Relaxed crystal structures

Pb2Bi2O2S3 (C2/m), relaxed in r2SCAN+rVV10:
{"group": "C2/m", "cell": {"a": 13.521, "b": 3.937, "c": 9.108, "beta": 123.8}, "sites": [["Pb", "4i", 0.1064, 0, 0.4064], ["Bi", "4i", 0.3168, 0, 0.8839], ["O", "4i", 0.3119, 0, 0.6418], ["S", "2a", 0, 0, 0], ["S", "4i", 0.3526, 0, 0.2622]]}

BaBi2O6 (P-31m), relaxed in r2SCANh:
{"group": "P-31m", "cell": {"a": 5.579, "c": 5.778}, "sites": [["Ba", "1a", 0, 0, 0], ["Bi", "2d", "1/3", "2/3", 0.5], ["O", "6k", 0.3807, 0, 0.2968]]}

SrBi2O6 (P-31m), relaxed in r2SCAN+rVV10:
{"group": "P-31m", "cell": {"a": 5.56, "c": 5.306}, "sites": [["Sr", "1a", 0, 0, 0], ["Bi", "2d", "1/3", "2/3", 0.5], ["O", "6k", 0.3705, 0, 0.2807]]}

BiScO4 (P2/c), relaxed in r2SCAN+rVV10:
{"group": "P2/c", "cell": {"a": 4.896, "b": 5.777, "c": 5.305, "beta": 91.27}, "sites": [["Bi", "2e", 0, 0.1768, 0.25], ["Sc", "2f", 0.5, 0.6664, 0.25], ["O", "4g", 0.23, 0.1041, 0.926], ["O", "4g", 0.2715, 0.3983, 0.4216]]}

Bi4CdSe7 (P-3m1), relaxed in r2SCAN+rVV10:
{"group": "P-3m1", "cell": {"a": 4.131, "c": 22.703}, "sites": [["Bi", "2d", "1/3", "2/3", 0.1541], ["Bi", "2d", "1/3", "2/3", 0.4146], ["Cd", "1a", 0, 0, 0], ["Se", "1b", 0, 0, 0.5], ["Se", "2c", 0, 0, 0.2221], ["Se", "2d", "1/3", "2/3", 0.6541], ["Se", "2d", "1/3", "2/3", 0.9324]]}

Bi4CdSe7 (C2/m), relaxed in r2SCAN+rVV10:
{"group": "C2/m", "cell": {"a": 13.624, "b": 4.141, "c": 12.37, "beta": 105.47}, "sites": [["Cd", "2a", 0, 0, 0], ["Bi", "4i", 0.3189, 0, 0.1619], ["Bi", "4i", 0.1222, 0, 0.4306], ["Se", "4i", 0.3447, 0, 0.9488], ["Se", "4i", 0.2635, 0, 0.6474], ["Se", "4i", 0.0315, 0, 0.7963], ["Se", "2d", 0, 0.5, 0.5]]}

Bi4CdSe7 (P21/m), relaxed in r2SCAN+rVV10:
{"group": "P2_1/m", "cell": {"a": 12.4, "b": 4.138, "c": 13.609, "beta": 105.87}, "sites": [["Bi", "2e", 0.0639, 0.25, 0.1287], ["Bi", "2e", 0.3353, 0.25, 0.9188], ["Bi", "2e", 0.6592, 0.25, 0.559], ["Bi", "2e", 0.926, 0.25, 0.3719], ["Cd", "2e", 0.4776, 0.25, 0.2385], ["Se", "2e", 0.0375, 0.25, 0.7679], ["Se", "2e", 0.1461, 0.25, 0.5082], ["Se", "2e", 0.2859, 0.25, 0.2885], ["Se", "2e", 0.4543, 0.25, 0.5991], ["Se", "2e", 0.5558, 0.25, 0.9103], ["Se", "2e", 0.6917, 0.25, 0.2281], ["Se", "2e", 0.8519, 0.25, 0.9783]]}
